Relaxed structures from a DFT study of these cases:
- the reaction Al* + F* + C2H6(g) → Al(C2H5)* + HF(g) at a top Al atom (originally bonded to 3 O and 3 F) on fluorinated α-Al2O3(0001), with 15.3 F per nm²
- the reaction Al(C2H5)* + 2 F* → Al vacancy + AlF2(C2H5)(g) at a top Al atom (originally bonded to 3 O and 3 F) on fluorinated α-Al2O3(0001), with 15.3 F per nm²
- the reaction Al* + 3 F* → Al vacancy + AlF3(g) at a top Al atom (originally bonded to 3 O and 3 F) on fluorinated α-Al2O3(0001), with 15.3 F per nm²
- the reaction Al* + 3 F* + C2H6(g) → Al vacancy + AlF2(C2H5)(g) + HF(g) at a top Al atom (originally bonded to 3 O and 3 F) on fluorinated α-Al2O3(0001), with 15.3 F per nm²
- gaseous AlF2(C2H5)
- the reaction Al* + F* + Zn(C2H5)2(g) → Al(C2H5)* + ZnF(C2H5)(g) at a top Al atom (originally bonded to 3 O and 3 F) on fluorinated α-Al2O3(0001), with 15.3 F per nm²
- the reaction Al* + 3 F* + Zn(C2H5)2(g) → Al vacancy + AlF2(C2H5)(g) + ZnF(C2H5)(g) at a top Al atom (originally bonded to 3 O and 3 F) on fluorinated α-Al2O3(0001), with 15.3 F per nm²
- a top Al atom (originally bonded to 3 O and 3 F) carrying 1 C2H5 (the surface has 1 F fewer) on fluorinated α-Al2O3(0001), with 15.3 F per nm²

They can include metastable forms and reference structures, such as a clean host or a free molecule. Learned potentials proposed many of the starting structures, and made any amorphous part.

A slab (42 Al, 2 C, 41 F, 5 H and 42 O atoms), relaxed in r2SCAN+rVV10 with the first 28 atoms held:
132
Lattice="12.5758 0 0 -6.2879 10.891 0 0 0 25" pbc="T T F"
F 10.91 0.639 6
F 1.387 1.123 6.001
F 3.873 1.349 6.001
F 6.419 2.195 6.001
F 9.472 2.679 6
F -0.618 2.905 6
F 1.928 3.751 6
F 4.981 4.235 6
F 7.466 4.461 6
F -2.563 5.307 6
F 0.489 5.791 6
F 2.975 6.017 6
F 5.521 6.863 6
F -4.002 7.347 6
F -1.516 7.573 6
F 1.03 8.419 6.001
F 4.082 8.903 6
F 6.568 9.129 6
F -3.462 9.975 6
F -0.409 10.459 6
F 2.077 10.684 6
Al 5.391 1.038 6.824
Al 0.899 2.593 6.824
Al 8.984 4.149 6.824
Al 4.492 5.705 6.824
Al 0.001 7.261 6.824
Al -4.491 8.817 6.824
Al 3.594 10.373 6.824
Al 1.797 5.184 7.149
Al 2.693 0.518 7.154
Al 10.782 2.073 7.154
Al 6.289 3.631 7.151
Al -2.695 6.742 7.152
Al 5.393 8.303 7.157
Al 0.899 9.854 7.153
O 4.282 0.077 8.064
O 6.782 0.556 8.065
O 9.607 0.922 8.067
O -0.215 1.63 8.07
O 2.287 2.111 8.062
O 5.115 2.481 8.064
O 7.872 3.188 8.064
O 10.37 3.67 8.062
O 0.623 4.036 8.061
O 3.383 4.744 8.061
O 5.88 5.226 8.065
O 8.705 5.593 8.065
O -1.111 6.3 8.064
O 1.384 6.78 8.058
O 4.216 7.152 8.069
O 6.975 7.857 8.067
O -3.103 8.333 8.063
O -0.277 8.704 8.065
O 2.487 9.409 8.071
O 4.983 9.892 8.079
O -4.772 10.255 8.073
Al 0.004 0.006 8.917
Al 8.09 1.557 8.877
Al 3.593 3.113 8.874
Al -0.896 4.666 8.874
Al 7.186 6.227 8.88
Al 2.69 7.771 8.87
Al -1.799 9.336 8.878
Al 5.393 1.037 9.422
Al 0.896 2.584 9.425
Al 8.985 4.152 9.423
Al 4.497 5.71 9.426
Al -0.004 7.262 9.421
Al -4.494 8.818 9.428
Al 3.6 10.367 9.434
O 1.105 0.953 10.234
O 3.872 1.674 10.232
O 6.698 2.038 10.241
O 9.199 2.518 10.235
O -0.625 3.236 10.226
O 2.204 3.591 10.234
O 4.705 4.077 10.24
O 7.464 4.778 10.24
O -2.288 5.157 10.238
O 0.212 5.631 10.234
O 2.955 6.33 10.213
O 5.806 6.709 10.243
O 8.3 7.187 10.245
O -1.517 7.895 10.241
O 1.31 8.262 10.234
O -3.175 9.817 10.229
O -0.676 10.298 10.238
O 8.368 0.111 10.25
O 11.18 0.47 10.27
O 3.818 8.749 10.286
O 6.561 9.437 10.27
Al 2.691 0.525 11.138
Al 1.79 5.175 11.148
Al 10.794 2.085 11.152
Al 6.285 3.631 11.159
Al -2.693 6.749 11.161
Al 5.402 8.307 11.203
Al 0.903 9.853 11.162
Al 8.083 1.565 11.468
Al 3.593 3.112 11.47
Al -0.9 4.677 11.467
Al 7.191 6.213 11.468
Al 2.684 7.753 11.455
Al -1.794 9.344 11.47
Al 6.257 10.836 11.561
F 7.076 0.396 12.317
F 9.593 1.297 12.323
F -0.442 1.534 12.271
F 2.564 1.961 12.301
F 5.106 2.799 12.307
F 7.593 3.028 12.309
F -1.93 3.529 12.301
F 0.612 4.348 12.3
F 3.102 4.581 12.301
F 6.16 5.065 12.31
F 8.705 5.911 12.31
F -1.38 6.145 12.307
F 1.648 6.612 12.295
F 4.193 7.306 12.25
F 6.704 7.666 12.335
F -2.824 8.19 12.309
F -0.28 9.024 12.308
F 2.207 9.211 12.322
F -4.716 10.571 12.277
F -2.263 10.821 12.291
C 5.192 9.84 12.96
H 4.336 10.513 12.999
H 4.711 8.891 13.156
C 6.043 10.047 14.244
H 0.166 0.163 14.317
H 6.876 9.348 14.287
H 5.419 9.888 15.125

A slab (42 Al, 2 C, 41 F, 5 H and 42 O atoms), relaxed in r2SCAN+rVV10 with the first 28 atoms held:
132
Lattice="12.5758 0 0 -6.2879 10.891 0 0 0 25" pbc="T T F"
F 10.91 0.639 6
F 1.387 1.123 6.001
F 3.873 1.349 6.001
F 6.419 2.195 6.001
F 9.472 2.679 6
F -0.618 2.905 6
F 1.928 3.751 6
F 4.981 4.235 6
F 7.466 4.461 6
F -2.563 5.307 6
F 0.489 5.791 6
F 2.975 6.017 6
F 5.521 6.863 6
F -4.002 7.347 6
F -1.516 7.573 6
F 1.03 8.419 6.001
F 4.082 8.903 6
F 6.568 9.129 6
F -3.462 9.975 6
F -0.409 10.459 6
F 2.077 10.684 6
Al 5.391 1.038 6.824
Al 0.899 2.593 6.824
Al 8.984 4.149 6.824
Al 4.492 5.705 6.824
Al 0.001 7.261 6.824
Al -4.491 8.817 6.824
Al 3.594 10.373 6.824
Al 0.901 9.855 7.149
Al 2.691 0.518 7.157
Al 10.783 2.073 7.154
Al 6.288 3.63 7.151
Al 1.797 5.186 7.151
Al -2.694 6.742 7.153
Al 5.391 8.3 7.153
O 4.275 0.075 8.068
O 6.777 0.557 8.061
O 9.605 0.924 8.062
O -0.206 1.63 8.073
O 2.285 2.112 8.067
O 5.112 2.479 8.066
O 7.871 3.19 8.064
O 10.37 3.669 8.064
O 0.624 4.037 8.063
O 3.382 4.742 8.065
O 5.88 5.223 8.064
O 8.705 5.595 8.066
O -1.11 6.299 8.064
O 1.388 6.778 8.064
O 4.214 7.145 8.062
O 6.976 7.858 8.067
O -3.102 8.34 8.071
O -0.274 8.7 8.058
O 2.483 9.412 8.061
O 4.985 9.889 8.07
O -4.769 10.26 8.079
Al 12.571 0 8.917
Al 8.085 1.555 8.874
Al 3.592 3.109 8.879
Al -0.896 4.665 8.878
Al 7.184 6.227 8.877
Al 2.696 7.781 8.874
Al -1.786 9.334 8.869
Al 5.384 1.039 9.426
Al 0.899 2.59 9.428
Al 8.983 4.151 9.422
Al 4.489 5.705 9.422
Al 0.002 7.257 9.421
Al -4.489 8.824 9.434
Al 3.603 10.374 9.425
O 8.365 0.113 10.234
O 11.199 0.48 10.235
O 3.864 1.673 10.243
O 6.695 2.036 10.24
O 9.192 2.516 10.231
O -0.625 3.232 10.229
O 2.203 3.595 10.244
O 4.708 4.075 10.24
O 7.464 4.781 10.241
O -2.291 5.157 10.238
O 0.211 5.629 10.241
O 2.967 6.33 10.238
O 5.797 6.707 10.234
O -1.521 7.894 10.234
O 1.307 8.258 10.234
O 3.8 8.731 10.226
O -0.67 10.285 10.213
O 1.124 0.963 10.27
O 8.297 7.191 10.25
O 6.581 9.447 10.271
O -3.196 9.823 10.286
Al 10.776 2.068 11.138
Al 0.912 9.853 11.147
Al 2.683 0.524 11.203
Al 6.291 3.627 11.159
Al 1.791 5.184 11.161
Al -2.694 6.747 11.162
Al 5.375 8.305 11.152
Al 8.085 1.555 11.47
Al 3.601 3.121 11.468
Al -0.906 4.665 11.471
Al 7.181 6.217 11.469
Al 2.69 7.773 11.467
Al -1.767 9.339 11.454
Al 0.064 0.001 11.561
F 7.059 0.395 12.301
F 9.597 1.24 12.301
F -0.508 1.521 12.277
F 2.587 1.972 12.334
F 5.111 2.802 12.31
F 7.601 3.022 12.307
F -1.951 3.52 12.291
F 0.608 4.351 12.309
F 3.106 4.583 12.309
F 6.158 5.061 12.308
F 8.696 5.93 12.318
F -1.386 6.136 12.308
F 1.658 6.623 12.307
F 4.198 7.455 12.301
F 6.657 7.658 12.324
F -2.792 8.197 12.321
F -0.261 9.011 12.294
F 2.217 9.246 12.3
F 5.181 9.742 12.271
F -2.134 10.869 12.25
H -4.991 9.389 12.997
C -4.829 10.465 12.959
H -3.766 10.518 13.156
C 0.857 0.209 14.245
H 12.355 0.067 14.319
H 1.052 1.279 14.288
H -4.983 10.636 15.125

A slab (42 Al, 2 C, 41 F, 5 H and 42 O atoms), relaxed in r2SCAN+rVV10 with the first 28 atoms held:
132
Lattice="12.5758 0 0 -6.2879 10.891 0 0 0 25" pbc="T T F"
F 10.91 0.639 6
F 1.387 1.123 6.001
F 3.873 1.349 6.001
F 6.419 2.195 6.001
F 9.472 2.679 6
F -0.618 2.905 6
F 1.928 3.751 6
F 4.981 4.235 6
F 7.466 4.461 6
F -2.563 5.307 6
F 0.489 5.791 6
F 2.975 6.017 6
F 5.521 6.863 6
F -4.002 7.347 6
F -1.516 7.573 6
F 1.03 8.419 6.001
F 4.082 8.903 6
F 6.568 9.129 6
F -3.462 9.975 6
F -0.409 10.459 6
F 2.077 10.684 6
Al 5.391 1.038 6.824
Al 0.899 2.593 6.824
Al 8.984 4.149 6.824
Al 4.492 5.705 6.824
Al 0.001 7.261 6.824
Al -4.491 8.817 6.824
Al 3.594 10.373 6.824
Al 6.289 3.631 7.149
Al 0.902 9.854 7.149
Al 2.689 0.517 7.158
Al 10.784 2.071 7.157
Al 1.797 5.186 7.151
Al -2.694 6.742 7.152
Al 5.39 8.302 7.154
O 4.276 0.075 8.067
O 6.778 0.558 8.062
O 9.605 0.924 8.06
O -0.202 1.628 8.082
O 2.285 2.108 8.072
O 5.114 2.48 8.062
O 7.871 3.19 8.063
O 10.371 3.668 8.063
O 0.624 4.036 8.063
O 3.382 4.742 8.063
O 5.88 5.224 8.06
O 8.705 5.594 8.063
O -1.11 6.299 8.064
O 1.387 6.779 8.063
O 4.212 7.146 8.061
O 6.975 7.861 8.067
O -3.102 8.341 8.069
O -0.275 8.701 8.059
O 2.481 9.413 8.06
O 4.985 9.888 8.074
O -4.771 10.262 8.087
Al 8.088 1.556 8.874
Al 3.593 3.111 8.872
Al -0.895 4.664 8.878
Al 7.183 6.227 8.873
Al 2.694 7.783 8.873
Al -1.787 9.334 8.868
Al 6.277 10.888 8.941
Al 5.393 1.039 9.42
Al 0.899 2.585 9.436
Al 8.983 4.151 9.42
Al 4.487 5.709 9.418
Al 0.001 7.256 9.42
Al -4.491 8.826 9.434
Al 3.602 10.376 9.427
O 8.361 0.113 10.233
O 11.197 0.479 10.236
O 3.876 1.678 10.234
O 6.695 2.039 10.238
O 9.189 2.515 10.228
O -0.625 3.229 10.232
O 2.207 3.598 10.239
O 4.711 4.08 10.235
O 7.464 4.783 10.237
O -2.291 5.155 10.235
O 0.208 5.628 10.24
O 2.964 6.332 10.235
O 5.796 6.708 10.224
O 8.3 7.189 10.241
O -1.523 7.894 10.232
O 1.304 8.259 10.234
O 3.796 8.731 10.224
O -0.675 10.288 10.218
O 1.13 0.959 10.305
O 6.587 9.452 10.287
O -3.195 9.825 10.28
Al 10.77 2.061 11.136
Al 5.372 8.306 11.146
Al 0.908 9.853 11.149
Al 2.715 0.537 11.173
Al 6.295 3.633 11.156
Al 1.788 5.187 11.158
Al -2.697 6.743 11.157
Al 8.079 1.556 11.469
Al 3.61 3.139 11.459
Al -0.909 4.661 11.471
Al 7.179 6.224 11.46
Al 2.688 7.773 11.467
Al -1.773 9.332 11.455
Al -6.209 10.875 11.625
F 7.049 0.397 12.299
F 9.583 1.24 12.302
F -0.545 1.518 12.293
F 2.597 1.988 12.307
F 5.113 2.809 12.306
F 7.6 3.026 12.305
F -1.962 3.523 12.286
F 0.608 4.35 12.307
F 3.106 4.593 12.306
F 6.157 5.07 12.303
F 8.692 5.932 12.314
F -1.389 6.136 12.305
F 1.654 6.625 12.305
F 4.198 7.449 12.297
F 6.663 7.676 12.29
F -2.802 8.194 12.314
F -0.268 9.013 12.297
F 2.212 9.246 12.3
F 5.159 9.738 12.271
F -2.175 10.848 12.261
C -4.883 10.688 13.164
H 2.46 0.003 13.292
H 0.989 0.698 13.631
H -4.532 8.648 13.911
H 6.415 9.226 14.229
C -5.118 9.527 14.159
H -4.806 9.858 15.152

A molecule (1 Al, 2 C, 2 F and 5 H atoms), relaxed in r2SCAN+rVV10:
10
pbc="F F F"
Al -0.696 -1.127 -0.989
F 0.122 -0.898 -2.396
F -1.842 -2.304 -0.991
C -0.321 -0.06 0.578
C 0.801 0.973 0.412
H -0.096 -0.744 1.404
H -1.253 0.431 0.881
H 0.576 1.688 -0.38
H 1.748 0.5 0.15
H 0.961 1.541 1.331

A molecule (2 Al, 4 C, 4 F and 10 H atoms), relaxed in r2SCAN+rVV10:
20
pbc="F F F"
Al -0.275 -1.199 -0.635
F -0.089 0.563 -1.026
F -1.885 -1.535 -0.686
C 1.143 -2.284 -1.355
C 2.546 -1.724 -1.061
H 1 -2.387 -2.437
H 1.054 -3.303 -0.963
H 2.736 -1.657 0.012
H 2.676 -0.719 -1.467
H 3.33 -2.351 -1.49
Al 0.272 1.192 0.636
F 0.082 -0.568 1.027
F 1.884 1.522 0.684
C -1.141 2.284 1.356
C -2.545 1.729 1.06
H -1.047 3.302 0.963
H -0.998 2.387 2.438
H -2.68 0.726 1.47
H -2.734 1.66 -0.013
H -3.327 2.362 1.487

A molecule (2 Al, 4 C, 4 F and 10 H atoms), relaxed in r2SCAN+rVV10:
20
pbc="F F F"
Al 1.874 0.792 0.891
F 0.96 1.843 -0.272
F 2.771 1.758 1.87
C 2.47 -0.854 0.083
C 1.436 -1.488 -0.862
H 2.729 -1.562 0.879
H 3.409 -0.679 -0.452
H 0.493 -1.699 -0.351
H 1.791 -2.432 -1.281
H 1.205 -0.83 -1.703
Al -0.705 1.671 0.426
F -1.08 3.079 1.186
F 0.213 0.636 1.6
C -1.934 0.644 -0.652
C -2.749 -0.383 0.154
H -1.379 0.131 -1.445
H -2.614 1.329 -1.169
H -2.104 -1.105 0.659
H -3.429 -0.949 -0.486
H -3.357 0.097 0.924
